Computed properties of FrLuTe2 (P63/mmc)

This crystal was built from FrScSe2 (P63/mmc; itself a constructed crystal) by replacing Se by Te, then replacing Sc by Y, then replacing Y by Lu.

How was it computed?
The geometry is from r2SCAN (our DFT code, 500 eV cutoff) under symmetry constraints. Values from the hybrid HSE06 (VASP), PBEsol (our DFT code) and r2SCAN+SOC (our DFT code) follow a separate relaxation.

Computing times, on virtual CPUs of a shared AMD EPYC server
Method | k-points | One run
r2SCAN (our DFT code) | 6×6×2 | 34 s on 1 CPU
PBEsol (our DFT code) | 6×6×2 | 34 s on 1 CPU
r2SCAN+SOC (our DFT code) | 6×6×2 | 54 s on 2 CPUs
mBEEF (VASP) | 6×6×2 | not given
HISS (our DFT code) | 4×4×1 | 56 s on 2 CPUs
HSE06 (VASP) | 4×4×1 | not given
One run is the wall time to compute the 8-atom cell from scratch, at fixed geometry with those k-points, plus any analysis of its bands, orbitals and charges, which differs between methods. Semilocal runs correct the energies, forces and stresses of HISS (our DFT code) and HSE06 (VASP) for a coarse k-mesh, and a single run's time leaves them out.

The HSE06 k-mesh is coarse, which can put its gap about 0.05 eV off.

Where are the atoms?
The crystal is hexagonal, P63/mmc (No. 194), with a = 4.473 Å, c = 18.099 Å. Its sites are Lu 2a (0, 0, 0); Te 4f (2/3, 1/3, 0.0913); Fr 2c (1/3, 2/3, 1/4). Lu has 6 Te at 3.07 Å.

What is known of its stability?
At 0 K, r2SCAN finds no imaginary vibration at the zone centre.

What does the calculation predict?
Property | r2SCAN | HSE06 | PBEsol | r2SCAN+SOC
Band gap (eV) | 1.70 | 2.08 | 1.14 | 1.39
Formation energy (eV/atom) | −1.538 | −1.492 | −1.270 | −1.530
Volume per atom (Å³) | 39.19 | 39.29 | 37.29 | 39.08
Mean static permittivity | 12.0 | n/a | 13.8 | n/a
Bulk modulus (GPa) | n/a | n/a | 31 | n/a
Harmonic-mean electron mass (m_e) | 0.440 | 0.421 | 0.405 | 0.440
Harmonic-mean hole mass (m_e) | 0.41 | 0.40 | 0.36 | 0.36
Long-wavelength refractive index | 2.46 | n/a | 2.70 | n/a
Shear modulus (GPa) | n/a | n/a | 18 | n/a
Debye temperature from elasticity (K) | n/a | n/a | 155 | n/a

In r2SCAN the gap is indirect; the valence edge is mainly Te p; the conduction edge is mainly Lu d.